Relaxed structures: Pm-3m YB6(110) on P-3m1 Zr5Te6(11-20)

6 cells of YB6(110) on 1 of Zr5Te6(11-20), with [1-11] along [0001]; the film is strained by +1.8% and +0.7% in the plane and −0.8% along its normal. The learned potential PET-MAD placed the film on the substrate, for up to three pairs of terminations. DFT then relaxed up to 6 Å on each side of the interface, with the rest of the substrate held and the rest of the film rigid, and the same atoms of each slab alone.

The interface (144 B, 36 Te, 24 Y and 30 Zr atoms), relaxed in r2SCAN+rVV10:
234
Lattice="7.1242 0 0 0 20.387 0 0 0 35.84" pbc="T T F"
Te 1.967 1.204 6.666
Te 5.411 5.541 6.672
Te 1.741 7.999 6.683
Te 5.387 12.408 6.667
Te 1.709 14.857 6.681
Te 5.154 19.192 6.66
Zr 0.001 3.244 7.234
Zr 3.565 10.209 7.157
Zr 0.004 17.163 7.234
Zr 3.53 3.494 7.624
Zr 7.122 10.206 7.635
Zr 3.585 16.904 7.624
Zr 0 0.005 8.535
Zr 3.532 6.558 8.761
Zr 3.593 13.835 8.768
Zr 7.109 7.098 8.981
Zr 0.014 13.296 8.979
Te 5.059 9.054 9.14
Te 2.066 11.342 9.15
Zr 3.567 0.013 9.151
Te 5.465 2.229 9.179
Te 1.462 4.581 9.183
Te 5.663 15.82 9.172
Te 1.667 18.174 9.186
Te 1.517 1.192 10.901
Zr 3.473 3.395 10.941
Te 5.375 5.644 10.888
Te 2.006 7.986 10.868
Zr 0.002 10.197 10.944
Te 5.12 12.403 10.868
Te 1.744 14.746 10.891
Zr 3.652 16.981 10.94
Te 5.603 19.197 10.897
Zr 3.565 0.011 12.61
Te 5.405 2.237 12.736
Zr 7.087 7.136 12.719
Zr 0.035 13.252 12.722
Te 1.733 18.157 12.744
Te 1.465 4.498 12.793
Te 5.075 9.122 12.818
Te 2.049 11.268 12.821
Te 5.663 15.892 12.794
Zr 3.536 6.478 12.938
Zr 3.59 13.915 12.935
Zr -0.001 -0.001 13.213
Zr 3.555 3.522 14.511
Zr -0.001 10.194 14.509
Zr 3.573 16.861 14.52
Zr 6.975 3.071 14.925
Te 5.467 5.668 14.926
Te 1.711 7.889 14.926
Te 5.41 12.498 14.924
Te 1.657 14.72 14.926
Zr 0.154 17.319 14.93
Te 1.92 1.054 15.04
Te 5.206 19.334 15.045
Zr 3.562 10.191 15.12
Te 1.706 4.368 16.671
Te 5.422 16.021 16.679
Te 5.065 2.149 16.773
Te 2.06 18.24 16.784
Te 5.178 8.743 16.938
Te 1.947 11.646 16.936
Zr 0.004 0.003 17.23
Zr 2.835 6.844 17.47
Zr 4.294 13.541 17.472
B 1.568 7.956 19.046
B 5.559 12.427 19.046
B 5.45 2.396 19.169
B 1.685 17.985 19.165
B 0.793 19.307 19.249
Y 3.615 0.069 19.337
B 6.352 1.083 19.26
B 0.644 9.213 19.328
Y 3.553 10.188 19.346
B 6.486 11.173 19.326
Y 1.073 3.296 19.42
B 4.087 4.598 19.4
Y 5.878 6.864 19.424
Y 1.248 13.523 19.424
B 3.032 15.779 19.401
Y 6.076 17.104 19.418
B 3.232 5.873 19.504
B 3.887 14.504 19.506
B 0.757 0.542 19.699
B 1.635 6.392 19.75
B 6.391 19.846 19.704
B 5.532 3.931 19.819
B 3.032 7.496 19.835
B 4.095 12.882 19.834
B 5.488 13.991 19.753
B 1.592 16.453 19.82
B 4.018 2.981 19.867
B 3.111 17.392 19.876
B 6.377 9.692 20.028
B 0.752 10.694 20.029
B 1.656 1.193 20.997
B 3.113 2.238 21.046
B 6.442 4.576 21.048
B 0.734 5.654 20.997
B 6.39 14.731 20.998
B 0.682 15.811 21.049
B 4.021 18.153 21.036
B 5.481 19.196 20.998
B 3.962 8.053 21.091
B 5.421 9.004 21.136
B 1.705 11.382 21.138
B 3.164 12.329 21.09
B 3.099 0.686 21.904
B 1.664 2.715 21.94
B 0.758 4.109 21.938
B 6.404 6.113 21.928
Y 1.199 8.476 21.88
Y 5.915 11.91 21.877
B 0.723 14.273 21.928
B 6.367 16.275 21.938
B 5.465 17.672 21.939
Y 1.286 18.685 21.933
B 4.038 19.706 21.9
Y 5.853 1.766 21.955
Y 3.565 5.047 22.019
B 5.421 7.456 21.966
B 4.018 9.51 22.041
B 3.108 10.873 22.043
B 1.708 12.93 21.966
Y 3.558 15.383 22.008
B 1.648 1.173 22.767
B 3.074 2.18 22.807
B 6.441 4.604 22.797
B 0.734 5.629 22.776
B 4.016 7.97 22.837
B 3.113 12.415 22.835
B 6.394 14.756 22.777
B 0.687 15.782 22.796
B 4.056 18.208 22.801
B 5.484 19.213 22.766
B 5.446 8.96 22.857
B 1.683 11.425 22.857
B 0.717 0.496 23.926
B 4.036 2.883 23.934
B 5.476 3.904 23.929
B 1.659 6.297 23.939
B 6.42 9.676 23.947
B 0.71 10.709 23.948
B 5.47 14.088 23.939
B 1.655 16.483 23.927
B 3.094 17.505 23.932
B 6.415 19.889 23.926
B 3.078 7.288 23.952
B 4.052 13.097 23.952
B 6.41 1.017 24.811
B 5.47 2.379 24.807
B 4.035 4.415 24.811
B 3.095 5.777 24.807
B 1.66 7.813 24.811
B 0.721 9.175 24.807
B 6.41 11.211 24.811
B 5.47 12.573 24.807
B 4.035 14.609 24.811
B 3.095 15.97 24.807
B 1.66 18.007 24.811
B 0.721 19.368 24.807
Y 1.22 3.357 24.992
Y 5.969 6.754 24.992
Y 3.594 10.152 24.992
Y 1.22 13.55 24.992
Y 5.969 16.948 24.992
Y 3.594 20.346 24.992
B 0.716 0.499 25.672
B 4.046 2.89 25.672
B 5.465 3.897 25.672
B 1.671 6.288 25.672
B 3.09 7.294 25.672
B 6.421 9.686 25.672
B 0.716 10.692 25.672
B 4.046 13.084 25.672
B 5.465 14.09 25.672
B 1.671 16.482 25.672
B 3.09 17.488 25.672
B 6.421 19.88 25.672
B 1.684 1.188 26.79
B 3.092 2.185 26.791
B 6.434 4.586 26.79
B 0.717 5.583 26.791
B 4.059 7.984 26.79
B 5.467 8.981 26.791
B 1.684 11.382 26.79
B 3.092 12.379 26.791
B 6.434 14.78 26.79
B 0.717 15.776 26.791
B 4.059 18.178 26.79
B 5.467 19.174 26.791
B 3.103 0.67 27.657
B 1.672 2.704 27.658
B 0.728 4.068 27.657
B 6.422 6.102 27.658
B 5.478 7.466 27.657
B 4.047 9.5 27.658
B 3.103 10.864 27.657
B 1.672 12.897 27.658
B 0.728 14.262 27.657
B 6.422 16.295 27.658
B 5.478 17.659 27.657
B 4.047 19.693 27.658
Y 5.936 1.673 27.851
Y 3.561 5.071 27.851
Y 1.186 8.469 27.851
Y 5.936 11.867 27.851
Y 3.561 15.264 27.851
Y 1.186 18.662 27.851
B 1.696 1.2 28.57
B 3.081 2.174 28.574
B 6.445 4.598 28.57
B 0.706 5.572 28.574
B 4.07 7.996 28.57
B 5.456 8.97 28.574
B 1.696 11.394 28.57
B 3.081 12.367 28.574
B 6.445 14.792 28.57
B 0.706 15.765 28.574
B 4.07 18.19 28.57
B 5.456 19.163 28.574
B 0.61 0.415 29.416
B 4.166 2.958 29.422
B 5.36 3.813 29.416
B 1.791 6.356 29.422
B 2.985 7.211 29.416
B 6.541 9.753 29.422
B 0.61 10.609 29.416
B 4.166 13.151 29.422
B 5.36 14.007 29.416
B 1.791 16.549 29.422
B 2.985 17.404 29.416
B 6.541 19.947 29.422

The slab of P-3m1 Zr5Te6(11-20) alone (36 Te and 30 Zr atoms), relaxed in r2SCAN+rVV10:
66
Lattice="7.1242 0 0 0 20.387 0 0 0 24" pbc="T T F"
Te 1.967 1.204 6.819
Te 5.411 5.541 6.824
Te 1.741 7.999 6.835
Te 5.387 12.408 6.819
Te 1.709 14.857 6.834
Te 5.154 19.192 6.813
Zr 3.565 10.209 7.309
Zr 0.001 3.244 7.386
Zr 0.004 17.163 7.386
Zr 3.53 3.494 7.776
Zr 7.122 10.206 7.787
Zr 3.585 16.904 7.776
Zr 0 0.005 8.687
Zr 3.532 6.558 8.913
Zr 3.593 13.835 8.92
Zr 7.109 7.098 9.133
Zr 0.014 13.296 9.131
Zr 3.567 0.013 9.303
Te 5.465 2.229 9.331
Te 1.462 4.581 9.335
Te 5.059 9.054 9.292
Te 2.066 11.342 9.302
Te 5.663 15.82 9.324
Te 1.667 18.174 9.338
Te 5.375 5.644 11.04
Te 2.006 7.986 11.021
Te 5.12 12.403 11.02
Te 1.744 14.746 11.043
Te 5.603 19.197 11.049
Te 1.517 1.192 11.053
Zr 3.473 3.395 11.093
Zr 0.002 10.197 11.096
Zr 3.652 16.981 11.092
Zr 3.564 0.005 12.669
Zr 0.015 7.149 12.799
Zr 7.109 13.237 12.8
Te 1.599 4.533 13.049
Te 5.119 9.139 12.967
Te 2.006 11.251 12.971
Te 5.532 15.857 13.045
Te 5.398 2.289 13.052
Te 1.732 18.103 13.051
Zr 3.603 6.606 13.331
Zr 3.523 13.788 13.325
Zr 0 -0.001 13.477
Zr 0.001 10.192 14.759
Zr 3.652 3.704 14.963
Te 5.799 5.682 15.022
Te 1.326 14.708 15.02
Zr 3.476 16.684 14.955
Te 2.168 1.097 15.114
Te 1.661 7.9 15.097
Te 5.461 12.485 15.094
Te 4.955 19.294 15.115
Zr 0.083 3.082 15.234
Zr 7.044 17.311 15.231
Zr 3.565 10.186 15.27
Zr 0.001 0 16.508
Zr 3.696 6.693 16.5
Zr 3.43 13.697 16.497
Te 5.408 8.979 17.061
Te 1.721 11.408 17.055
Te 5.394 2.237 17.184
Te 1.963 4.533 17.153
Te 5.161 15.857 17.15
Te 1.732 18.152 17.184
